Relaxed structures from a DFT study of an O vacancy near the interface of Al2O3 on In-terminated InP(001)

They can include metastable forms and reference structures, such as a clean host or a free molecule. Learned potentials proposed many of the starting structures, and made any amorphous part.

A reaction's end (Al58H3In56O97P48, charge +1), relaxed in r2SCAN:
262
Lattice="11.8136 0 0 0 11.8136 0 0.3338 0.4991 31.6408" pbc="T T T"
In 6.454 5.74 0.001
In 0.509 0.137 0.086
O 7.89 10.854 0.119
In 8.98 3.068 0.154
In 2.767 3.32 0.229
In 11.491 6.316 0.176
In 6.056 0.046 0.419
In 8.921 9.238 0.937
In 2.935 9.086 1.001
P 4.517 4.77 1.534
P 7.4 1.786 1.689
P 10.282 4.657 1.694
P 1.542 1.727 1.818
P 1.349 7.415 1.842
P 7.303 7.496 1.768
P 10.645 10.791 1.864
P 4.543 10.647 2.031
In 5.884 3.283 3.132
In 8.951 0.316 3.195
In 11.812 3.202 3.184
In 3.053 6.071 3.212
In 8.835 6.095 3.252
In 0.04 9.114 3.317
In 2.965 0.335 3.383
In 5.962 8.997 3.369
P 4.531 1.785 4.734
P 10.353 1.779 4.739
P 1.535 4.621 4.681
P 7.367 4.641 4.73
P 10.35 7.584 4.707
P 7.494 10.574 4.676
P 4.407 7.583 4.774
P 1.543 10.564 4.788
In 5.986 0.225 6.16
In 11.822 0.249 6.183
In 2.99 3.184 6.212
In 8.865 3.203 6.219
In 5.928 6.123 6.22
In 11.874 6.123 6.156
In 8.912 9.086 6.194
In 2.99 9.096 6.264
P 1.504 1.701 7.671
P 7.42 1.695 7.689
P 4.455 4.653 7.696
P 10.381 4.671 7.659
P 1.497 7.6 7.684
P 7.416 7.62 7.667
P 4.498 10.585 7.674
P 10.373 10.567 7.674
In 2.978 0.219 9.137
In 11.839 3.182 9.142
In 8.906 6.144 9.131
In 11.832 9.08 9.148
In 8.899 0.219 9.156
In 5.937 3.172 9.154
In 2.981 6.131 9.151
In 5.941 9.084 9.152
P 4.434 1.71 10.616
P 10.379 1.696 10.632
P 1.484 4.681 10.622
P 7.431 4.664 10.61
P 4.478 7.578 10.628
P 10.381 7.589 10.638
P 1.496 10.554 10.624
P 7.42 10.551 10.627
In 5.928 0.232 12.056
In 11.841 0.213 12.119
In 2.964 3.211 12.068
In 8.912 3.2 12.083
In 5.97 6.118 12.12
In 11.844 6.125 12.149
In 2.94 9.016 12.057
In 8.883 9.05 12.083
P 7.378 1.755 13.512
P 4.431 10.51 13.461
P 1.471 1.783 13.562
P 4.464 4.633 13.578
P 10.375 4.635 13.633
P 7.478 7.555 13.617
P 10.342 10.519 13.562
P 1.506 7.598 13.651
In 3.012 0.258 14.854
In 5.939 9.093 14.93
In 8.813 12.035 14.918
In 5.896 3.14 15.076
In 2.988 6.059 15.073
In 11.722 9.001 15.106
In 11.793 3.154 15.16
In 8.972 6.108 15.176
P 1.377 10.77 16.33
P 4.642 1.369 16.445
P 7.309 10.64 16.413
P 10.216 1.606 16.506
P 4.573 7.558 16.474
P 7.403 4.573 16.599
P 1.626 4.538 16.658
P 10.574 7.391 16.739
In 3.009 9.22 17.416
In 8.858 9.003 17.5
In 3.145 2.797 17.79
In 11.893 0.404 18.014
In 6.281 6.352 17.982
In 8.78 2.99 18.096
O 1.51 8.062 18.328
H 0.47 2.228 18.393
In 6.189 12.008 18.352
In 0.992 6.103 18.591
O 7.37 7.966 18.603
O 4.685 3.443 19.032
O 7.745 1.419 19.15
H 9.654 3.93 19.256
O 2.711 10.244 19.289
O 8.59 10.19 19.306
O 3.074 6.038 19.682
Al 1.338 9.11 19.717
O 4.652 0.6 19.765
O 2.493 2.169 19.788
O 5.617 10.046 19.77
Al 0.87 2.774 19.935
Al 7.146 9.179 19.877
O 0.727 4.503 20.016
Al 4.331 4.846 19.975
O 5.799 5.859 20.007
O 11.437 9.362 20
O 11.472 11.804 20.012
Al 10.051 10.622 20.284
Al 4.066 10.813 20.304
Al 4.336 2.221 20.543
O 11.807 6.931 20.641
Al 7.919 1.451 20.924
O 11.356 2.42 21.015
O 2.262 8.43 21.091
O 6.199 2.486 21.178
Al 2.942 6.861 21.218
O 9.461 0.41 21.308
O 3.843 3.854 21.378
Al 0.384 5.468 21.439
O 7.128 8.174 21.381
Al 6.095 6.717 21.54
Al 10.984 8.321 21.478
O 9.543 9.495 21.553
Al 11.354 0.742 21.74
O 8.612 3.044 21.725
O 3.22 10.694 21.989
O 7.197 12.105 22.121
O 4.184 1.322 22.246
Al 10.307 3.238 22.192
Al 7.014 3.695 22.235
O 4.433 6.868 22.153
O 1.992 5.721 22.262
O 10.882 4.88 22.446
O 1.241 0.979 22.478
O 6.829 5.44 22.554
O 9.857 7.373 22.611
Al 8.456 8.552 22.645
Al 2.145 9.324 22.637
O 0.324 9.062 22.681
Al 5.854 1.245 22.79
Al 2.97 4.257 22.814
Al 2.852 0.38 22.934
Al 8.894 11.554 22.986
O 10.831 11.468 23.156
O 10.971 2.307 23.507
O 6.525 2.753 23.635
Al 10.175 6.039 23.678
O 1.567 3.707 23.779
O 2.875 8.165 23.797
O 8.5 10.005 23.801
O 4.225 4.802 23.879
Al 0.991 1.997 23.977
Al 3.804 6.634 24.034
O 7.606 7.721 24.006
Al 11.723 10.225 23.972
O 8.786 1.113 24.16
O 1.734 10.374 24.23
Al 7.124 6.071 24.285
O 8.842 5.174 24.41
O 2.759 1.235 24.514
O 6.035 0.494 24.552
O 11.655 6.367 24.615
Al 7.283 1.716 24.827
Al 1.101 5.129 24.901
O 5.322 6.935 24.851
Al 10.244 1.647 25.138
O 2.578 5.944 25.345
Al 2.363 9.034 25.262
Al 8.151 8.987 25.264
O 12.033 1.382 25.43
Al 5.022 4.503 25.423
O 10.942 9.582 25.407
O 6.734 4.806 25.465
O 6.34 9.606 25.551
O 9.415 7.583 25.741
Al 8.465 4.145 25.906
Al 11.325 7.785 25.886
O 10.175 3.34 25.983
Al 6.021 11.271 26.017
Al 3.645 1.374 26.06
O 4.573 2.936 26.129
Al 5.387 8.23 26.081
O 7.787 2.514 26.251
O 1.212 8.33 26.369
O 3.696 8.78 26.367
O 9.689 0.478 26.5
O 1.013 4.275 26.456
O 4.508 11.786 26.726
O 8.561 9.731 26.879
Al 10.232 10.532 26.901
Al 0.721 0.963 27.027
O 4.466 5.314 26.993
Al 2.597 5.073 27.161
O 11.074 6.551 27.208
Al 9.308 6.658 27.243
O 6.547 7.474 27.236
O 2.36 1.441 27.308
Al 11.378 3.596 27.263
O 12.035 11.162 27.254
O 8.632 5.059 27.443
O 6.892 12.106 27.36
Al 8.383 1.298 27.608
Al 2.57 8.091 27.748
Al 4.794 3.627 27.914
O 11.503 1.995 28.05
O 1.901 6.426 28.091
Al 7.629 8.876 28.242
Al 5.542 6.333 28.255
O 3.057 3.787 28.378
O 10.774 9.43 28.422
O 4.137 7.54 28.518
Al 5.361 12.126 28.526
O 4.868 2.045 28.612
O 6.138 4.629 28.631
Al 12.065 6.144 28.575
O 6.037 9.7 28.575
O 8.815 7.488 28.656
O 8.536 2.688 28.765
O 11.659 4.438 28.829
Al 0.38 10.357 28.793
Al 7.869 4.271 28.917
O 1.973 9.512 28.856
Al 3.049 1.903 28.952
O 9.193 12.133 29.036
O 3.662 11.929 29.329
Al 10.643 1.228 29.436
Al 5.151 8.562 29.553
Al 9.977 8.409 29.686
O 11.458 7.133 29.814
O 8.433 9.554 29.75
O 6.112 7.107 29.907
O 11.772 11.71 29.907
Al 2.998 10.492 29.974
Al 8.04 11.22 30.012
O 6.435 12.017 30.002
O 1.716 2.147 30.137
Al 0.558 3.498 30.192
O 8.114 4.858 30.611
O 10.895 2.495 30.73
O 4.155 9.366 30.706
H 4.263 2.982 30.86
O 1.283 4.75 31.191
O 10.342 8.456 31.433
O 2.092 10.827 31.43

A reaction's end (Al58H3In56O97P48, charge +1), relaxed in r2SCAN:
262
Lattice="11.8136 0 0 0 11.8136 0 0.3338 0.4991 31.6408" pbc="T T T"
In 6.456 5.754 0.002
In 0.514 0.14 0.094
O 7.891 10.853 0.126
In 8.976 3.076 0.152
In 2.767 3.335 0.237
In 11.488 6.325 0.176
In 6.059 0.048 0.43
In 8.927 9.244 0.949
In 2.938 9.09 1.003
P 4.517 4.787 1.533
P 7.398 1.797 1.689
P 10.276 4.668 1.692
P 1.54 1.739 1.821
P 1.345 7.425 1.841
P 7.301 7.508 1.771
P 10.646 10.804 1.868
P 4.538 10.657 2.034
In 5.881 3.297 3.131
In 8.95 0.332 3.197
In 11.808 3.217 3.183
In 3.049 6.085 3.214
In 8.833 6.108 3.253
In 0.043 9.127 3.319
In 2.963 0.349 3.386
In 5.96 9.011 3.371
P 4.528 1.803 4.731
P 10.349 1.799 4.738
P 1.528 4.639 4.679
P 7.362 4.657 4.728
P 10.346 7.601 4.704
P 7.49 10.593 4.673
P 4.401 7.601 4.773
P 1.54 10.582 4.788
In 5.983 0.245 6.159
In 11.82 0.27 6.18
In 2.985 3.203 6.207
In 8.86 3.223 6.219
In 5.924 6.142 6.218
In 11.869 6.144 6.156
In 8.909 9.106 6.19
In 2.987 9.116 6.265
P 1.499 1.725 7.667
P 7.413 1.717 7.687
P 4.447 4.674 7.688
P 10.373 4.695 7.657
P 1.49 7.624 7.681
P 7.41 7.644 7.66
P 4.492 10.609 7.672
P 10.366 10.591 7.664
In 2.977 0.249 9.137
In 8.895 0.242 9.15
In 5.927 3.197 9.148
In 11.832 3.204 9.137
In 2.974 6.151 9.143
In 8.9 6.173 9.128
In 5.938 9.109 9.148
In 11.825 9.111 9.142
P 4.433 1.739 10.62
P 10.368 1.722 10.626
P 1.476 4.704 10.614
P 7.417 4.693 10.599
P 4.472 7.601 10.614
P 10.369 7.627 10.629
P 1.483 10.593 10.615
P 7.415 10.578 10.621
In 2.933 9.05 12.027
In 5.939 0.268 12.058
In 11.832 0.25 12.124
In 2.952 3.235 12.067
In 8.892 3.224 12.07
In 5.962 6.148 12.114
In 11.834 6.158 12.128
In 8.879 9.09 12.087
P 4.432 10.533 13.429
P 7.389 1.779 13.53
P 1.459 1.819 13.57
P 4.452 4.666 13.57
P 10.347 4.679 13.599
P 1.491 7.644 13.614
P 7.47 7.587 13.611
P 10.33 10.561 13.572
In 2.981 0.233 14.829
In 5.938 9.138 14.915
In 8.85 0.283 14.972
In 2.983 6.131 15.034
In 5.878 3.166 15.065
In 11.748 3.213 15.133
In 11.72 9.033 15.098
In 8.956 6.133 15.168
P 1.336 10.803 16.323
P 4.609 1.385 16.416
P 7.294 10.687 16.412
P 4.565 7.608 16.456
P 10.279 1.66 16.565
P 7.384 4.587 16.596
P 1.563 4.655 16.594
P 10.56 7.418 16.724
In 2.986 9.274 17.376
In 8.844 9.032 17.474
In 2.925 2.75 17.611
In 0.366 0.705 18.039
In 6.252 6.376 17.957
In 8.773 3.013 18.098
O 1.525 8.096 18.318
In 6.142 12.046 18.344
In 0.959 6.147 18.589
O 7.36 7.972 18.583
O 4.371 3.329 19.029
O 7.72 1.428 19.142
H 9.585 3.966 19.3
O 8.615 10.183 19.291
O 2.725 10.283 19.298
O 3.034 6.042 19.671
Al 1.351 9.151 19.699
O 4.589 0.594 19.79
O 5.65 10.058 19.795
Al 0.802 2.715 19.924
Al 4.245 4.803 19.932
Al 7.175 9.174 19.872
O 0.794 4.435 19.994
O 5.747 5.783 19.965
O 11.447 9.328 19.992
O 11.56 11.779 20.043
H 2.289 1.021 20.139
O 2.387 1.964 20.333
Al 10.093 10.61 20.255
Al 4.099 10.775 20.334
Al 4.38 2.203 20.627
O 11.802 6.869 20.603
Al 7.927 1.429 20.913
O 11.313 2.395 21.025
O 6.185 2.492 21.149
O 2.253 8.43 21.075
Al 2.929 6.857 21.209
O 9.466 0.384 21.285
O 3.842 3.844 21.389
Al 0.397 5.411 21.413
O 7.129 8.125 21.351
Al 6.078 6.669 21.492
Al 10.989 8.29 21.453
O 9.546 9.468 21.523
Al 11.359 0.704 21.745
O 8.597 3.013 21.733
O 3.224 10.679 22.001
O 4.428 6.855 22.132
O 7.202 12.092 22.115
Al 10.286 3.214 22.214
Al 6.999 3.667 22.232
O 4.215 1.278 22.312
O 1.987 5.704 22.252
O 10.888 4.853 22.427
O 6.819 5.414 22.532
O 1.219 0.913 22.551
O 9.863 7.344 22.587
Al 8.46 8.524 22.619
Al 2.137 9.308 22.63
O 0.318 9.037 22.675
Al 2.966 4.247 22.822
Al 5.871 1.181 22.85
Al 8.901 11.535 22.977
Al 2.851 12.161 22.988
O 10.812 11.444 23.158
O 10.969 2.302 23.528
O 6.531 2.715 23.632
Al 10.183 6.015 23.659
O 1.566 3.692 23.784
O 2.871 8.147 23.784
O 8.497 9.981 23.778
O 4.228 4.791 23.879
Al 0.987 1.983 23.999
Al 3.808 6.623 24.022
O 7.613 7.701 23.988
Al 11.717 10.205 23.964
O 8.794 1.093 24.162
O 1.735 10.357 24.222
Al 7.125 6.054 24.26
O 8.845 5.153 24.389
O 6.067 0.463 24.58
O 2.76 1.225 24.551
O 11.651 6.349 24.61
Al 7.302 1.701 24.843
O 5.324 6.924 24.841
Al 1.1 5.117 24.904
Al 10.244 1.639 25.152
Al 8.153 8.971 25.247
O 2.579 5.935 25.339
Al 2.361 9.013 25.253
Al 5.022 4.505 25.428
O 6.736 4.796 25.448
O 10.941 9.571 25.404
O 12.029 1.38 25.453
O 6.342 9.59 25.547
O 9.412 7.573 25.734
Al 8.468 4.143 25.903
Al 11.321 7.772 25.88
O 10.175 3.338 25.991
Al 3.651 1.372 26.088
O 4.579 2.936 26.138
Al 5.387 8.215 26.073
Al 6.036 11.249 26.051
O 7.794 2.511 26.259
O 1.209 8.319 26.363
O 3.695 8.766 26.358
O 9.685 0.474 26.513
O 1.016 4.27 26.461
O 4.519 11.782 26.743
O 8.558 9.726 26.865
Al 10.232 10.525 26.898
Al 0.724 0.959 27.045
O 4.465 5.316 26.995
Al 2.596 5.07 27.166
O 11.07 6.546 27.207
Al 9.304 6.657 27.242
O 6.542 7.468 27.235
O 2.363 1.438 27.33
Al 11.38 3.592 27.27
O 12.036 11.155 27.255
O 8.624 5.06 27.439
O 6.901 12.103 27.382
Al 8.387 1.3 27.625
Al 2.568 8.089 27.748
Al 4.794 3.628 27.922
O 11.503 1.993 28.061
O 1.898 6.425 28.091
Al 7.625 8.878 28.234
Al 5.538 6.336 28.26
O 3.059 3.789 28.385
O 10.768 9.432 28.422
O 4.132 7.542 28.521
Al 5.362 12.127 28.541
O 4.87 2.047 28.619
O 6.135 4.634 28.636
Al 12.062 6.145 28.577
O 6.029 9.704 28.561
O 8.811 7.491 28.652
O 8.529 2.695 28.774
O 11.658 4.439 28.833
Al 0.377 10.354 28.796
Al 7.867 4.279 28.919
O 1.973 9.512 28.854
Al 3.052 1.908 28.97
O 9.195 12.142 29.054
O 3.663 11.934 29.343
Al 10.65 1.226 29.45
Al 5.149 8.569 29.549
Al 9.969 8.413 29.684
O 8.424 9.557 29.741
O 11.453 7.138 29.812
O 6.112 7.117 29.906
O 11.778 11.708 29.91
Al 2.995 10.494 29.977
Al 8.039 11.222 30.02
O 6.433 12.013 30.014
O 1.712 2.15 30.145
Al 0.556 3.503 30.2
O 8.114 4.872 30.61
O 10.895 2.499 30.738
O 4.155 9.371 30.706
H 4.253 2.991 30.86
O 1.281 4.759 31.193
O 10.337 8.465 31.43
O 2.088 10.826 31.433

A reaction's end (Al58H3In56O97P48, charge +1), relaxed in r2SCAN:
262
Lattice="11.8136 0 0 0 11.8136 0 0.3338 0.4991 31.6408" pbc="T T T"
In 0.512 0.134 0.067
In 8.99 3.053 0.146
O 7.903 10.852 0.103
In 2.76 3.316 0.218
In 11.502 6.3 0.164
In 6.072 0.039 0.419
In 8.932 9.234 0.912
In 2.942 9.086 0.998
P 4.519 4.763 1.542
P 7.412 1.782 1.698
P 10.287 4.651 1.695
P 1.546 1.722 1.816
P 1.356 7.412 1.842
P 7.314 7.493 1.761
P 10.651 10.789 1.861
P 4.553 10.647 2.034
In 5.897 3.285 3.136
In 8.968 0.317 3.198
In 11.825 3.206 3.182
In 3.066 6.079 3.215
In 8.847 6.101 3.248
In 0.052 9.117 3.312
In 2.978 0.342 3.38
In 5.979 8.999 3.362
P 4.542 1.793 4.742
P 10.369 1.788 4.749
P 1.545 4.631 4.689
P 7.379 4.652 4.738
P 10.361 7.592 4.713
P 7.504 10.582 4.683
P 4.422 7.595 4.782
P 1.554 10.573 4.792
In 6.004 0.241 6.165
In 11.845 0.265 6.189
In 3.008 3.202 6.215
In 8.885 3.22 6.224
In 0.076 6.139 6.16
In 5.946 6.141 6.227
In 8.93 9.102 6.197
In 3.009 9.115 6.268
P 1.528 1.721 7.686
P 7.438 1.715 7.701
P 4.47 4.675 7.709
P 10.396 4.694 7.676
P 1.514 7.62 7.695
P 7.432 7.643 7.681
P 4.515 10.606 7.689
P 10.389 10.586 7.682
In 11.864 3.206 9.149
In 8.927 6.177 9.146
In 8.921 0.242 9.163
In 3.013 0.252 9.156
In 5.961 3.202 9.162
In 3 6.157 9.162
In 5.966 9.116 9.167
In 11.854 9.108 9.154
P 4.481 1.736 10.647
P 10.403 1.719 10.644
P 1.503 4.708 10.642
P 7.447 4.7 10.629
P 4.494 7.616 10.644
P 1.511 10.593 10.634
P 10.396 7.634 10.66
P 7.447 10.582 10.655
In 11.857 0.239 12.141
In 5.991 0.281 12.104
In 2.992 3.234 12.076
In 8.942 3.236 12.08
In 5.989 6.166 12.134
In 2.97 9.078 12.062
In 8.912 9.098 12.123
In 11.86 6.165 12.155
P 4.464 10.562 13.481
P 1.501 1.802 13.576
P 7.483 1.782 13.572
P 4.48 4.673 13.587
P 10.395 4.668 13.642
P 7.494 7.603 13.649
P 1.516 7.663 13.646
P 10.354 10.575 13.632
In 3.026 0.276 14.887
In 5.965 3.198 15.047
In 3.008 6.143 15.048
In 5.988 9.187 14.964
In 8.928 0.315 15.083
In 11.844 3.202 15.148
In 11.767 9.061 15.134
In 8.937 6.088 15.172
P 4.648 1.478 16.441
P 4.61 7.604 16.448
P 1.421 10.787 16.391
P 7.273 10.792 16.469
P 1.517 4.736 16.616
P 10.407 1.708 16.692
P 7.412 4.593 16.652
P 10.471 7.475 16.74
In 3.177 3.115 17.532
In 2.974 9.139 17.452
In 8.802 9.147 17.553
In 6.314 6.458 17.98
In 0.269 0.434 18.186
In 8.808 3.03 18.203
O 1.474 7.981 18.351
In 6.041 0.345 18.47
In 0.387 6.234 18.47
O 7.283 8.136 18.615
H 1.403 2.027 18.823
O 7.769 1.409 19.148
O 4.428 3.33 19.137
H 9.577 4.105 19.319
O 2.66 10.165 19.31
O 8.599 10.271 19.366
O 3.343 5.98 19.649
O 4.258 0.691 19.731
Al 1.295 9.027 19.741
O 5.616 10.278 19.819
O 0.644 4.589 19.877
Al 7.12 9.317 19.94
Al 4.569 4.829 20.006
O 6.047 5.819 19.976
O 11.399 9.364 19.997
O 11.526 11.816 20.111
Al 1.046 2.943 20.28
Al 10.072 10.675 20.342
Al 3.951 10.853 20.331
O 11.656 6.934 20.592
Al 4.348 2.215 20.741
Al 7.919 1.407 20.961
O 11.341 2.469 20.985
O 6.205 2.17 21.111
Al 3.031 6.789 21.129
O 2.213 8.309 21.085
O 2.544 2.893 21.172
O 9.492 0.445 21.343
Al 0.373 5.492 21.381
O 7.108 8.238 21.39
Al 6.154 6.714 21.549
Al 10.919 8.337 21.493
O 4.677 3.986 21.576
O 9.522 9.54 21.6
O 8.478 3.05 21.701
Al 11.316 0.821 21.862
O 3.148 10.621 21.983
Al 10.195 3.258 22.142
Al 6.654 3.657 22.132
O 2.044 5.615 22.094
O 4.481 6.881 22.126
O 7.251 11.937 22.126
O 4.223 1.144 22.329
O 10.865 4.881 22.396
O 1.208 0.896 22.544
Al 3.012 4.056 22.578
O 6.853 5.421 22.553
O 9.821 7.377 22.622
Al 2.117 9.23 22.62
Al 8.427 8.557 22.682
O 0.298 9.038 22.673
Al 5.896 1.039 22.82
Al 8.895 11.502 23.02
Al 2.809 12.091 23.007
O 10.795 11.442 23.221
O 10.928 2.247 23.407
O 6.429 2.649 23.569
O 1.559 3.7 23.74
Al 10.178 6.019 23.66
O 2.837 8.079 23.779
O 4.094 4.72 23.864
O 8.493 9.967 23.86
Al 1.014 2.009 23.973
Al 3.769 6.539 23.986
O 7.568 7.685 24.014
Al 11.727 10.199 23.983
O 8.752 1.11 24.145
O 1.751 10.323 24.221
Al 7.144 6.006 24.256
O 8.861 5.17 24.431
O 2.742 1.207 24.543
O 6.084 0.405 24.577
O 11.667 6.339 24.586
Al 7.248 1.721 24.811
O 5.28 6.833 24.842
Al 1.126 5.08 24.865
Al 10.224 1.613 25.099
Al 2.362 8.958 25.248
Al 8.13 8.935 25.292
O 12.012 1.404 25.407
Al 4.98 4.496 25.38
O 6.716 4.732 25.412
O 2.561 5.934 25.374
O 10.949 9.541 25.41
O 6.322 9.545 25.572
O 9.405 7.562 25.744
Al 8.453 4.113 25.893
Al 11.324 7.746 25.875
O 10.156 3.303 25.954
Al 3.646 1.356 26.07
O 4.57 2.916 26.123
Al 5.373 8.147 26.051
Al 6.035 11.215 26.054
O 7.764 2.484 26.25
O 1.001 4.247 26.438
O 1.205 8.299 26.374
O 3.694 8.727 26.355
O 9.68 0.445 26.476
O 4.518 11.771 26.736
O 8.55 9.702 26.894
Al 10.225 10.502 26.889
Al 0.709 0.953 26.998
O 4.462 5.288 26.991
Al 2.583 5.058 27.143
Al 11.364 3.572 27.234
O 11.063 6.512 27.194
Al 9.296 6.626 27.237
O 6.536 7.429 27.23
O 12.027 11.149 27.232
O 2.349 1.413 27.308
O 8.616 5.028 27.432
O 6.894 12.068 27.393
Al 8.382 1.268 27.592
Al 2.564 8.062 27.746
Al 4.785 3.612 27.89
O 11.494 1.976 28.035
O 1.893 6.4 28.099
Al 5.53 6.3 28.254
Al 7.627 8.841 28.254
O 3.044 3.766 28.365
O 10.779 9.41 28.416
O 4.128 7.514 28.527
Al 5.356 12.126 28.532
O 4.859 2.038 28.612
O 6.133 4.601 28.631
Al 12.055 6.115 28.561
O 6.049 9.666 28.6
O 8.816 7.459 28.656
O 8.546 2.659 28.758
O 11.646 4.41 28.813
O 1.972 9.499 28.849
Al 0.381 10.348 28.772
Al 3.04 1.894 28.941
Al 7.862 4.237 28.907
O 9.195 12.102 29.022
O 3.659 11.92 29.334
Al 10.635 1.211 29.42
Al 5.144 8.534 29.558
Al 9.985 8.387 29.678
O 11.443 7.096 29.806
O 8.441 9.526 29.763
O 6.105 7.078 29.911
O 11.776 11.7 29.892
Al 2.995 10.478 29.968
Al 8.033 11.197 29.995
O 6.429 12.002 30.011
O 1.72 2.14 30.143
Al 0.553 3.485 30.174
O 8.112 4.828 30.606
O 10.897 2.475 30.724
O 4.148 9.348 30.707
H 4.278 3.006 30.858
O 1.271 4.739 31.184
O 10.368 8.449 31.427
O 2.095 10.821 31.43
In 6.792 6.215 31.637
